Relaxed structures from a DFT study of Fe on Si's site at the perfect screw dislocation in Si (Fd-3m)

They can include metastable forms and reference structures, such as a clean host or a free molecule. Learned potentials proposed many of the starting structures, and made any amorphous part.

The defect in the dipole's cell (FeSi575, charge -2, net moment 1.6 μB), relaxed in r2SCAN:
576
Lattice="20.3435 -18.8596 1.9249 19.8426 18.8596 -1.9245 0 0 15.3992" pbc="T T T"
Si 28.895 9.813 -0.952
Si 13.282 8.972 -0.699
Si 26.664 9.061 -0.733
Si 13.279 6.615 -0.631
Si 15.503 9.775 -0.556
Si 24.413 13.006 -0.573
Si 17.765 5.876 -0.465
Si 24.449 5.918 -0.535
Si 19.985 6.682 -0.454
Si 19.975 9.039 -0.495
Si 22.197 9.842 -0.536
Si 15.499 12.134 -0.523
Si 22.189 12.202 -0.482
Si 17.718 12.935 -0.444
Si 17.794 3.521 -0.325
Si 17.692 15.291 -0.311
Si 19.904 16.104 -0.287
Si 13.57 -0.452 0.049
Si 15.737 0.363 -0.031
Si 39.03 0.384 0.016
Si 19.83 18.456 -0.038
Si 32.183 0.326 0.083
Si 5.587 0.442 0.085
Si 24.668 -3.502 0.384
Si 13.507 -2.811 0.361
Si 29.014 0.408 0.407
Si 5.482 2.787 0.363
Si 34.516 3.487 0.42
Si 26.896 -2.702 0.517
Si 11.32 -3.699 0.648
Si 32.301 2.676 0.591
Si 7.715 3.512 0.611
Si 11.309 -6.019 0.723
Si 7.71 5.888 0.701
Si 29.155 -6.644 0.818
Si 30.023 6.665 0.853
Si 30.023 9.025 0.926
Si 9.057 -6.687 1.048
Si 9.926 6.66 1.043
Si 9.926 9.026 0.958
Si 31.356 -5.833 1.149
Si 31.327 -3.434 1.186
Si 27.79 3.616 1.203
Si 27.782 5.952 1.15
Si 12.158 9.784 1.174
Si 25.55 9.845 1.237
Si 12.203 2.68 1.345
Si 14.41 5.845 1.338
Si 25.546 12.21 1.303
Si 6.762 -2.665 1.381
Si 16.633 6.646 1.434
Si 23.33 6.702 1.399
Si 16.626 9.002 1.385
Si 23.322 9.061 1.371
Si 18.847 9.806 1.43
Si 14.377 12.921 1.389
Si 4.543 -3.489 1.504
Si 33.571 -2.788 1.531
Si 25.589 2.777 1.515
Si 14.425 3.487 1.486
Si 21.109 5.901 1.477
Si 18.837 12.163 1.475
Si 21.055 12.968 1.466
Si 10.282 -0.549 1.607
Si 18.92 2.735 1.632
Si 21.134 3.544 1.607
Si 21.024 15.322 1.609
Si 25.564 0.42 1.812
Si 23.382 -0.385 1.899
Si 33.482 -0.443 1.866
Si 2.182 0.415 1.913
Si 12.403 0.356 1.883
Si 18.996 0.385 1.896
Si 35.7 0.37 1.941
Si 16.788 -0.431 1.95
Si 6.669 -0.34 2.032
Si 19.146 -16.123 2.192
Si 21.36 -15.307 2.21
Si 21.292 -3.537 2.203
Si 16.837 -2.784 2.184
Si 23.507 -2.726 2.243
Si 21.345 -12.951 2.338
Si 19.097 -6.697 2.339
Si 21.317 -5.891 2.345
Si 14.623 -3.588 2.292
Si 35.657 2.714 2.286
Si 4.356 3.574 2.289
Si 16.882 -12.214 2.384
Si 23.564 -12.147 2.41
Si 16.88 -9.856 2.43
Si 23.569 -9.788 2.44
Si 19.102 -9.053 2.384
Si 14.635 -5.943 2.423
Si 14.66 -13.013 2.479
Si 25.801 -6.624 2.507
Si 10.154 -2.772 2.517
Si 12.415 -9.09 2.629
Si 25.79 -8.98 2.574
Si 12.419 -6.74 2.635
Si 28.059 -3.487 2.568
Si 31.157 3.52 2.596
Si 28.038 -5.855 2.691
Si 8.813 2.866 2.657
Si 31.152 5.874 2.723
Si 8.704 0.559 2.935
Si 28.826 0.573 2.886
Si 28.896 9.827 2.904
Si 7.934 -5.866 3.039
Si 11.058 5.852 3.036
Si 32.499 -6.717 3.076
Si 28.913 2.881 3.096
Si 26.674 6.694 3.136
Si 13.276 9.003 3.148
Si 26.669 9.057 3.134
Si 7.944 -3.497 3.159
Si 30.27 -2.749 3.192
Si 11.062 3.486 3.18
Si 13.283 6.64 3.219
Si 24.447 5.923 3.32
Si 15.504 9.783 3.293
Si 22.194 9.836 3.311
Si 15.495 12.139 3.325
Si 24.409 12.996 3.266
Si 34.705 -3.583 3.444
Si 24.469 3.568 3.439
Si 17.758 5.869 3.382
Si 19.98 6.676 3.392
Si 19.971 9.033 3.353
Si 22.186 12.195 3.365
Si 17.714 12.942 3.408
Si 3.391 -2.719 3.487
Si 15.565 2.698 3.469
Si 17.782 3.512 3.519
Si 17.689 15.298 3.545
Si 36.919 -2.782 3.557
Si 22.255 2.764 3.551
Si 19.901 16.107 3.57
Si 26.778 -0.338 3.725
Si 3.231 -0.379 3.829
Si 20.116 -0.402 3.845
Si 36.87 -0.428 3.809
Si 15.61 0.356 3.825
Si 22.311 0.413 3.808
Si 19.825 18.456 3.847
Si 13.383 -0.458 3.929
Si 5.399 0.435 3.904
Si 32.511 0.364 3.907
Si 39.076 0.385 3.852
Si 22.487 -16.094 4.109
Si 17.959 -3.567 4.123
Si 20.171 -2.753 4.097
Si 18.03 -15.341 4.154
Si 24.647 -3.486 4.233
Si 13.492 -2.803 4.21
Si 30.397 -0.551 4.179
Si 5.468 2.794 4.215
Si 18.009 -12.985 4.287
Si 24.686 -12.932 4.337
Si 20.228 -12.178 4.274
Si 20.225 -9.821 4.311
Si 15.761 -6.722 4.335
Si 22.445 -6.656 4.296
Si 17.98 -5.922 4.257
Si 26.869 -2.668 4.348
Si 34.52 3.494 4.271
Si 13.542 -12.23 4.45
Si 15.762 -9.078 4.371
Si 22.447 -9.016 4.35
Si 24.668 -5.848 4.388
Si 32.299 2.69 4.418
Si 26.909 -12.15 4.506
Si 13.543 -9.879 4.51
Si 26.913 -9.794 4.515
Si 11.26 -3.525 4.463
Si 7.655 3.683 4.497
Si 11.268 -5.901 4.559
Si 7.668 6.002 4.568
Si 29.151 -6.683 4.681
Si 30.018 6.668 4.707
Si 29.142 -9.041 4.758
Si 9.93 9.024 4.814
Si 30.02 9.027 4.777
Si 9.052 -6.668 4.906
Si 9.921 6.666 4.89
Si 31.403 -6.015 5.002
Si 27.8 5.899 5.034
Si 31.413 -3.694 5.064
Si 27.806 3.532 5.123
Si 12.162 9.771 5.055
Si 25.537 9.863 5.082
Si 6.769 -2.698 5.202
Si 12.212 2.651 5.223
Si 14.408 5.836 5.185
Si 23.321 6.705 5.249
Si 16.625 9.001 5.234
Si 23.316 9.063 5.221
Si 25.533 12.219 5.153
Si 4.547 -3.505 5.343
Si 14.433 3.472 5.34
Si 21.102 5.904 5.325
Si 16.632 6.641 5.285
Si 18.849 9.806 5.279
Si 18.839 12.164 5.324
Si 14.382 12.911 5.25
Si 21.06 12.971 5.316
Si 33.597 -2.81 5.383
Si 25.581 2.786 5.374
Si 8.685 0.532 5.458
Si 18.911 2.736 5.476
Si 21.125 3.549 5.452
Si 21.032 15.329 5.459
Si 33.661 -0.454 5.737
Si 6.564 -0.374 5.74
Si 18.976 0.384 5.719
Si 25.676 0.439 5.652
Si 16.784 -0.434 5.752
Si 23.457 -0.373 5.75
Si 2.188 0.413 5.817
Si 35.824 0.361 5.797
Si 12.303 0.325 5.876
Si 19.163 -16.124 6.04
Si 16.83 -2.784 6.025
Si 21.374 -15.314 6.058
Si 14.619 -3.591 6.136
Si 21.294 -3.53 6.057
Si 23.509 -2.717 6.103
Si 35.672 2.703 6.126
Si 4.354 3.572 6.147
Si 21.353 -12.958 6.187
Si 16.885 -12.209 6.236
Si 19.103 -9.049 6.237
Si 19.098 -6.693 6.192
Si 21.317 -5.886 6.198
Si 14.663 -13.009 6.338
Si 23.572 -12.155 6.261
Si 16.881 -9.852 6.282
Si 23.567 -9.799 6.29
Si 14.636 -5.945 6.264
Si 25.794 -9.017 6.418
Si 12.412 -6.726 6.438
Si 25.79 -6.655 6.352
Si 28.01 -3.506 6.392
Si 8.818 2.754 6.366
Si 12.41 -9.082 6.454
Si 28.014 -5.872 6.536
Si 10.162 -2.88 6.51
Si 31.125 3.483 6.454
Si 31.136 5.853 6.568
Si 30.361 -0.589 6.673
Si 10.268 -0.573 6.783
Si 28.892 9.821 6.753
Si 7.918 -5.862 6.898
Si 30.26 -2.899 6.912
Si 11.042 5.846 6.882
Si 32.506 -6.739 6.986
Si 7.913 -3.497 7.039
Si 11.029 3.478 7.003
Si 26.653 6.732 6.96
Si 13.283 8.966 7.003
Si 26.657 9.078 6.969
Si 28.907 2.764 7.056
Si 13.28 6.611 7.069
Si 15.503 9.774 7.145
Si 24.414 13.003 7.126
Si 17.766 5.876 7.235
Si 24.44 5.928 7.166
Si 19.986 6.68 7.246
Si 19.975 9.038 7.205
Si 22.198 9.841 7.164
Si 15.498 12.132 7.183
Si 22.189 12.2 7.218
Si 34.707 -3.595 7.308
Si 3.408 -2.721 7.332
Si 15.583 2.707 7.328
Si 24.452 3.573 7.292
Si 17.716 12.936 7.26
Si 36.915 -2.784 7.419
Si 22.24 2.767 7.396
Si 17.796 3.521 7.375
Si 17.689 15.292 7.399
Si 19.9 16.105 7.419
Si 32.385 0.31 7.607
Si 22.283 0.413 7.626
Si 13.573 -0.451 7.748
Si 3.354 -0.378 7.696
Si 20.08 -0.402 7.678
Si 26.65 -0.378 7.687
Si 36.861 -0.436 7.712
Si 15.741 0.365 7.669
Si 39.051 0.382 7.728
Si 19.817 18.455 7.688
Si 5.582 0.439 7.789
Si 20.159 -2.753 7.945
Si 28.762 0.542 7.943
Si 22.485 -16.093 7.972
Si 18.039 -15.339 7.998
Si 17.947 -3.564 7.971
Si 18.013 -12.985 8.134
Si 20.231 -12.18 8.12
Si 22.44 -6.664 8.146
Si 17.971 -5.92 8.107
Si 24.644 -3.506 8.083
Si 13.508 -2.809 8.062
Si 5.48 2.784 8.066
Si 34.519 3.468 8.105
Si 24.687 -12.932 8.198
Si 20.225 -9.824 8.16
Si 15.755 -9.08 8.222
Si 22.445 -9.021 8.199
Si 15.751 -6.723 8.187
Si 24.662 -5.865 8.235
Si 26.863 -2.703 8.223
Si 32.301 2.642 8.233
Si 13.526 -12.227 8.3
Si 11.321 -3.697 8.348
Si 7.713 3.508 8.313
Si 26.903 -12.133 8.404
Si 13.526 -9.863 8.357
Si 26.908 -9.783 8.393
Si 11.309 -6.016 8.424
Si 7.708 5.884 8.404
Si 29.144 -6.677 8.528
Si 29.144 -9.039 8.61
Si 30.018 6.669 8.557
Si 30.024 9.029 8.628
Si 9.924 6.653 8.746
Si 9.925 9.017 8.665
Si 9.057 -6.681 8.75
Si 31.366 -5.925 8.862
Si 31.355 -3.564 8.939
Si 27.756 3.68 8.937
Si 27.766 5.999 8.867
Si 12.16 9.763 8.885
Si 25.549 9.847 8.945
Si 12.204 2.681 9.046
Si 14.41 5.847 9.041
Si 25.546 12.212 9.006
Si 6.762 -2.666 9.082
Si 16.634 6.645 9.135
Si 23.329 6.704 9.106
Si 16.626 9.002 9.086
Si 23.321 9.062 9.074
Si 18.848 9.805 9.13
Si 14.372 12.916 9.095
Si 4.543 -3.492 9.204
Si 33.575 -2.811 9.231
Si 25.569 2.792 9.218
Si 14.426 3.488 9.188
Si 21.109 5.901 9.18
Si 18.837 12.161 9.177
Si 21.055 12.966 9.167
Si 10.284 -0.548 9.306
Si 18.921 2.735 9.335
Si 21.135 3.545 9.314
Si 21.023 15.321 9.312
Si 25.494 0.434 9.526
Si 33.448 -0.471 9.561
Si 23.333 -0.382 9.605
Si 35.671 0.349 9.638
Si 2.172 0.412 9.628
Si 12.405 0.357 9.583
Si 18.999 0.385 9.605
Si 16.79 -0.43 9.654
Si 6.669 -0.341 9.733
Si 19.152 -16.124 9.895
Si 21.363 -15.309 9.912
Si 21.283 -3.54 9.903
Si 16.838 -2.783 9.886
Si 23.492 -2.723 9.945
Si 21.345 -12.954 10.04
Si 19.093 -6.7 10.04
Si 21.312 -5.894 10.048
Si 14.624 -3.587 9.993
Si 35.645 2.696 9.983
Si 4.353 3.572 9.992
Si 16.88 -12.221 10.082
Si 23.562 -12.151 10.112
Si 16.877 -9.862 10.13
Si 23.564 -9.794 10.141
Si 19.099 -9.057 10.085
Si 14.636 -5.942 10.124
Si 14.656 -13.027 10.175
Si 25.788 -6.637 10.206
Si 10.155 -2.77 10.217
Si 12.415 -9.087 10.33
Si 25.783 -8.99 10.274
Si 12.42 -6.738 10.335
Si 28.034 -3.512 10.259
Si 31.155 3.474 10.276
Si 28.021 -5.873 10.39
Si 28.808 0.539 10.423
Si 8.812 2.866 10.358
Si 31.154 5.84 10.407
Si 8.705 0.559 10.634
Si 28.897 9.827 10.607
Si 7.934 -5.864 10.742
Si 11.059 5.851 10.739
Si 32.502 -6.746 10.803
Si 30.248 -2.8 10.845
Si 28.91 2.839 10.764
Si 26.669 9.064 10.847
Si 7.945 -3.495 10.861
Si 11.062 3.485 10.881
Si 13.283 6.639 10.925
Si 26.675 6.703 10.86
Si 13.276 9.001 10.861
Si 24.449 5.925 11.027
Si 15.504 9.783 10.995
Si 22.194 9.836 11.013
Si 15.493 12.139 11.029
Si 24.409 12.996 10.969
Si 17.759 5.868 11.084
Si 19.98 6.675 11.094
Si 19.972 9.032 11.054
Si 22.187 12.194 11.065
Si 17.712 12.942 11.108
Si 34.691 -3.586 11.161
Si 3.391 -2.72 11.188
Si 15.566 2.698 11.171
Si 17.784 3.512 11.222
Si 24.473 3.569 11.154
Si 17.683 15.299 11.246
Si 36.901 -2.783 11.265
Si 22.259 2.764 11.26
Si 19.896 16.107 11.27
Si 26.782 -0.333 11.377
Si 3.234 -0.38 11.533
Si 36.792 -0.434 11.547
Si 15.611 0.356 11.528
Si 22.318 0.414 11.536
Si 19.814 18.457 11.544
Si 13.384 -0.458 11.63
Si 20.121 -0.4 11.56
Si 32.384 0.309 11.593
Si 5.401 0.436 11.606
Si 39.021 0.378 11.572
Si 22.484 -16.096 11.814
Si 17.96 -3.568 11.826
Si 20.173 -2.753 11.802
Si 30.262 -0.63 11.794
Si 18.02 -15.35 11.852
Si 24.651 -3.481 11.925
Si 13.493 -2.802 11.911
Si 5.468 2.795 11.916
Si 18.003 -12.992 11.987
Si 24.684 -12.934 12.039
Si 20.224 -12.182 11.974
Si 20.223 -9.824 12.012
Si 15.76 -6.726 12.036
Si 22.447 -6.656 11.997
Si 17.979 -5.923 11.958
Si 26.867 -2.654 12.039
Si 34.5 3.473 11.965
Si 13.538 -12.242 12.145
Si 15.76 -9.083 12.071
Si 22.446 -9.016 12.051
Si 24.669 -5.844 12.087
Si 32.283 2.649 12.112
Si 26.907 -12.151 12.207
Si 13.541 -9.888 12.208
Si 26.91 -9.796 12.216
Si 11.261 -3.525 12.163
Si 7.655 3.684 12.197
Si 11.269 -5.9 12.26
Si 7.669 6.004 12.268
Si 29.144 -6.685 12.382
Si 30.029 6.646 12.4
Si 29.137 -9.041 12.459
Si 9.929 9.03 12.514
Si 30.024 9.011 12.471
Si 9.053 -6.668 12.607
Si 9.922 6.672 12.591
Si 31.388 -6.007 12.707
Si 27.821 5.857 12.734
Si 31.364 -3.688 12.769
Si 27.847 3.473 12.827
Si 12.157 9.789 12.76
Si 25.537 9.865 12.79
Si 6.771 -2.697 12.902
Si 12.212 2.65 12.924
Si 14.408 5.835 12.888
Si 16.626 9.001 12.934
Si 23.317 9.062 12.924
Si 25.533 12.22 12.858
Si 14.377 12.918 12.95
Si 4.549 -3.506 13.043
Si 14.433 3.471 13.041
Si 21.103 5.904 13.028
Si 16.632 6.642 12.985
Si 23.322 6.704 12.954
Si 18.849 9.806 12.979
Si 18.84 12.164 13.022
Si 21.061 12.971 13.014
Si 33.55 -2.821 13.085
Si 25.608 2.773 13.077
Si 8.688 0.533 13.156
Si 18.913 2.736 13.179
Si 21.127 3.548 13.158
Si 21.034 15.328 13.155
Si 6.569 -0.373 13.438
Si 18.978 0.384 13.428
Si 25.76 0.431 13.364
Si 33.438 -0.482 13.505
Si 16.786 -0.434 13.456
Si 23.515 -0.372 13.464
Si 35.663 0.339 13.532
Si 2.182 0.414 13.514
Si 12.302 0.325 13.576
Si 19.146 -16.129 13.744
Si 16.831 -2.785 13.726
Si 21.363 -15.317 13.76
Si 14.619 -3.593 13.837
Si 21.305 -3.527 13.759
Si 23.525 -2.716 13.805
Si 35.636 2.692 13.835
Si 4.353 3.576 13.846
Si 21.35 -12.958 13.888
Si 16.876 -12.217 13.935
Si 19.1 -9.051 13.937
Si 19.1 -6.694 13.893
Si 21.321 -5.885 13.899
Si 14.655 -13.025 14.034
Si 23.572 -12.15 13.961
Si 16.878 -9.858 13.982
Si 23.574 -9.79 13.989
Si 25.812 -6.627 14.049
Si 14.635 -5.947 13.964
Si 25.803 -8.996 14.117
Si 12.412 -6.731 14.137
Si 28.069 -3.43 14.067
Si 8.82 2.755 14.065
Si 12.41 -9.088 14.151
Si 28.039 -5.814 14.228
Si 10.162 -2.88 14.209
Fe 30.399 -0.353 14.198
Si 31.161 3.478 14.16
Si 31.149 5.846 14.267
Si 30.288 -2.586 14.528
Si 10.267 -0.574 14.483
Si 7.918 -5.863 14.598
Si 11.042 5.848 14.58
Si 32.494 -6.714 14.691
Si 7.913 -3.497 14.738
Si 28.99 2.648 14.734
Si 11.03 3.48 14.703
Si 26.667 6.708 14.653
Si 34.691 -3.588 15.003
Si 3.41 -2.72 15.029
Si 15.582 2.705 15.027
Si 24.468 3.562 14.99
Si 36.902 -2.783 15.116
Si 22.252 2.763 15.096
Si 22.313 0.409 15.326
Si 3.36 -0.376 15.387
Si 20.099 -0.402 15.379
Si 26.812 -0.376 15.405
Si 36.83 -0.432 15.393
Si 20.165 -2.753 15.645
Si 22.483 -16.091 15.671
Si 18.013 -15.353 15.7
Si 17.952 -3.563 15.671
Si 18.003 -12.994 15.834
Si 20.224 -12.184 15.819
Si 22.448 -6.662 15.845
Si 17.973 -5.919 15.806
Si 24.69 -12.927 15.897
Si 20.225 -9.827 15.859
Si 15.756 -9.078 15.921
Si 22.447 -9.019 15.898
Si 15.753 -6.722 15.886
Si 24.672 -5.859 15.933
Si 13.531 -12.225 15.998
Si 26.906 -12.122 16.102
Si 13.529 -9.863 16.055
Si 26.916 -9.769 16.09
Si 29.149 -9.013 16.306
